Relaxed surfaces of NdNi2Sb2 (I4/mmm)

Miller indices refer to the conventional cell with roughly a = 4.4 Å, c = 10.7 Å. A slab's termination, or an adsorbate's site, needn't be the most stable one. Unless it was free, the lattice is the bulk crystal's, which may come from another functional.

A (103) slab (6 Nd, 12 Ni and 12 Sb atoms), relaxed in r2SCAN with the first 10 atoms held:
30
Lattice="4.3453 0 0 -2.1726 8.4053 0 0 0 30.61" pbc="T T F"
Ni 0 3.342 13.247
Sb 0 0.896 13.684
Nd 0 6.702 13.933
Sb 2.173 4.103 14.182
Ni 2.173 1.657 14.619
Ni 2.173 8.377 15.991
Sb 2.173 5.931 16.428
Nd 0 3.332 16.677
Sb 2.173 0.733 16.926
Ni 0 6.693 17.363
Sb -0.002 7.56 8.225
Sb -0.002 2.765 8.282
Ni 2.171 1.656 8.436
Nd 2.171 5.235 8.757
Ni -0.002 0.275 8.914
Ni -0.001 6.626 10.683
Sb -0.001 4.185 10.951
Nd 2.172 1.675 11.146
Sb 2.172 7.605 11.259
Ni 2.172 5.14 11.853
Ni 2.173 4.895 18.757
Sb 2.173 2.429 19.351
Nd 2.173 8.359 19.464
Sb 0.001 5.849 19.659
Ni 0.001 3.408 19.927
Ni 2.174 1.354 21.696
Nd 2.174 4.799 21.853
Ni 2.174 8.378 22.174
Sb 0.002 7.269 22.328
Sb 0.002 2.474 22.385

A (105) slab (12 Nd, 24 Ni and 24 Sb atoms), relaxed in r2SCAN with the first 22 atoms held:
60
Lattice="8.6906 0 0 -2.1726 12.0903 0 0 0 26.9644" pbc="T T F"
Nd 2.173 4.282 11.575
Nd 6.518 4.282 11.575
Sb 0 6.869 11.922
Sb 4.345 6.869 11.922
Ni 0 9.351 12.052
Ni 4.345 9.351 12.052
Ni 2.173 7.399 13.005
Ni 6.518 7.399 13.005
Sb 2.173 9.88 13.135
Sb 6.518 9.88 13.135
Nd 2.173 0.377 13.482
Nd 6.518 0.377 13.482
Sb 0 2.965 13.829
Sb 4.345 2.965 13.829
Ni 0 5.447 13.959
Ni 4.345 5.447 13.959
Ni 2.173 3.494 14.913
Ni 6.518 3.494 14.913
Sb 2.173 5.976 15.042
Sb 6.518 5.976 15.042
Nd 0 8.564 15.39
Nd 4.345 8.564 15.39
Nd 0.001 0.267 8.302
Sb 2.227 2.454 8.325
Sb 6.464 2.451 8.328
Ni 2.187 4.875 8.937
Ni 6.505 4.871 8.935
Sb -0.003 5.95 9.009
Sb 4.35 6.017 9.005
Ni 0 3.414 9.166
Ni 4.346 3.495 9.185
Sb 0.037 10.573 9.79
Sb 4.313 10.569 9.791
Nd 2.169 8.207 9.971
Nd 6.522 8.237 9.965
Ni 2.135 0.864 10.422
Ni 6.551 0.862 10.423
Sb 4.344 1.757 11.046
Ni 2.174 11.285 11.039
Ni 6.519 11.336 11.052
Sb -0.002 1.814 11.156
Sb 6.52 11.031 15.808
Ni -0.001 1.509 15.912
Ni 4.344 1.56 15.925
Sb 2.174 11.089 15.919
Ni -0.033 11.983 16.542
Ni 4.383 11.981 16.543
Nd -0.004 4.609 16.999
Nd 4.349 4.639 16.993
Sb 2.205 2.276 17.173
Sb 6.481 2.273 17.174
Ni 2.172 9.351 17.779
Ni 6.517 9.432 17.799
Sb 2.168 6.828 17.96
Sb 6.521 6.895 17.956
Ni 0.013 7.974 18.03
Ni 4.331 7.97 18.027
Sb 0.054 10.395 18.636
Sb 4.291 10.391 18.64
Nd -0.001 0.488 18.662

A (116) slab (7 Nd, 14 Ni and 14 Sb atoms), relaxed in r2SCAN with the first 15 atoms held:
35
Lattice="6.1452 0 0 0 10.6364 0 0 0 25.2755" pbc="T T F"
Sb 0 8.681 10.826
Nd 0 5.296 11.105
Ni 1.536 10.614 11.105
Ni 4.609 10.614 11.105
Sb 0 1.911 11.383
Sb 3.073 6.019 12.359
Nd 3.073 2.633 12.638
Ni 1.536 7.952 12.638
Ni 4.609 7.952 12.638
Sb 3.073 9.885 12.916
Sb 0 3.356 13.892
Ni 1.536 5.289 14.171
Ni 4.609 5.289 14.171
Nd 0 10.607 14.171
Sb 0 7.222 14.449
Sb 0 3.267 7.657
Sb 0 7.482 8.134
Nd 0 0.151 8.397
Ni 1.185 5.325 8.513
Ni 4.961 5.325 8.513
Sb 3.073 0.593 9.095
Ni 1.519 2.582 9.545
Ni 4.626 2.582 9.545
Nd 3.073 7.968 9.736
Sb 3.073 4.524 9.757
Sb 3.073 0.743 15.519
Nd 3.073 7.935 15.54
Ni 1.519 2.685 15.731
Ni 4.626 2.685 15.731
Sb 3.073 4.674 16.181
Ni 1.185 10.578 16.763
Ni 4.961 10.578 16.763
Nd 0 5.116 16.878
Sb 0 8.421 17.142
Sb 0 1.999 17.618
